Relaxed crystal structures

Na2MgMnO4 (P2/m), relaxed in r2SCAN+U:
{"group": "P2/m", "cell": {"a": 5.162, "b": 2.962, "c": 5.554, "beta": 107.83}, "sites": [["Na", "1a", 0, 0, 0], ["Na", "1e", 0.5, 0.5, 0], ["Mg", "1f", 0, 0.5, 0.5], ["Mn", "1g", 0.5, 0, 0.5], ["O", "2m", 0.2543, 0, 0.697], ["O", "2n", 0.2858, 0.5, 0.3039]]}

SrLaMnO4 (I4mm), relaxed in r2SCAN+U:
{"group": "I4mm", "cell": {"a": 3.837, "c": 12.834}, "sites": [["Mn", "2a", 0, 0, 0], ["La", "2a", 0, 0, 0.3527], ["Sr", "2a", 0, 0, 0.6391], ["O", "2a", 0, 0, 0.171], ["O", "2a", 0, 0, 0.8289], ["O", "4b", 0, 0.5, 0.9918]]}

NaMn2O4 (P2/m), relaxed in r2SCAN+U:
{"group": "P2/m", "cell": {"a": 5.287, "b": 2.858, "c": 5.689, "beta": 95.08}, "sites": [["Na", "1b", 0, 0.5, 0], ["Mn", "1f", 0, 0.5, 0.5], ["Mn", "1g", 0.5, 0, 0.5], ["O", "2m", 0.1366, 0, 0.695], ["O", "2n", 0.3062, 0.5, 0.3439]]}

LiMn2O4 (P2/m), relaxed in r2SCAN+U:
{"group": "P2/m", "cell": {"a": 5.296, "b": 2.823, "c": 5.106, "beta": 96.47}, "sites": [["Li", "1b", 0, 0.5, 0], ["Mn", "1f", 0, 0.5, 0.5], ["Mn", "1g", 0.5, 0, 0.5], ["O", "2m", 0.136, 0, 0.7232], ["O", "2n", 0.3005, 0.5, 0.327]]}

La2MnCrO6 (C2/m), relaxed in r2SCAN+U:
{"group": "C2/m", "cell": {"a": 9.726, "b": 5.403, "c": 5.466, "beta": 123.23}, "sites": [["La", "4i", 0.2517, 0, 0.7594], ["Mn", "2a", 0, 0, 0], ["Cr", "2d", 0, 0.5, 0.5], ["O", "4i", 0.262, 0, 0.3401], ["O", "8j", 0.0433, 0.2474, 0.7978]]}

Bi2MnCrO6 (P1), relaxed in r2SCAN+U:
{"group": "P1", "cell": {"a": 5.656, "b": 5.715, "c": 5.451, "alpha": 61.46, "beta": 60.98, "gamma": 56.62}, "sites": [["Mn", "1a", 0, 0, 0], ["Cr", "1a", 0.5003, 0.4886, 0.502], ["Bi", "1a", 0.2699, 0.2834, 0.275], ["Bi", "1a", 0.7859, 0.7693, 0.7777], ["O", "1a", 0.7335, 0.158, 0.3253], ["O", "1a", 0.3024, 0.6927, 0.1876], ["O", "1a", 0.1875, 0.3185, 0.7184], ["O", "1a", 0.1959, 0.8047, 0.6939], ["O", "1a", 0.6719, 0.2217, 0.8305], ["O", "1a", 0.7952, 0.6537, 0.2417]]}
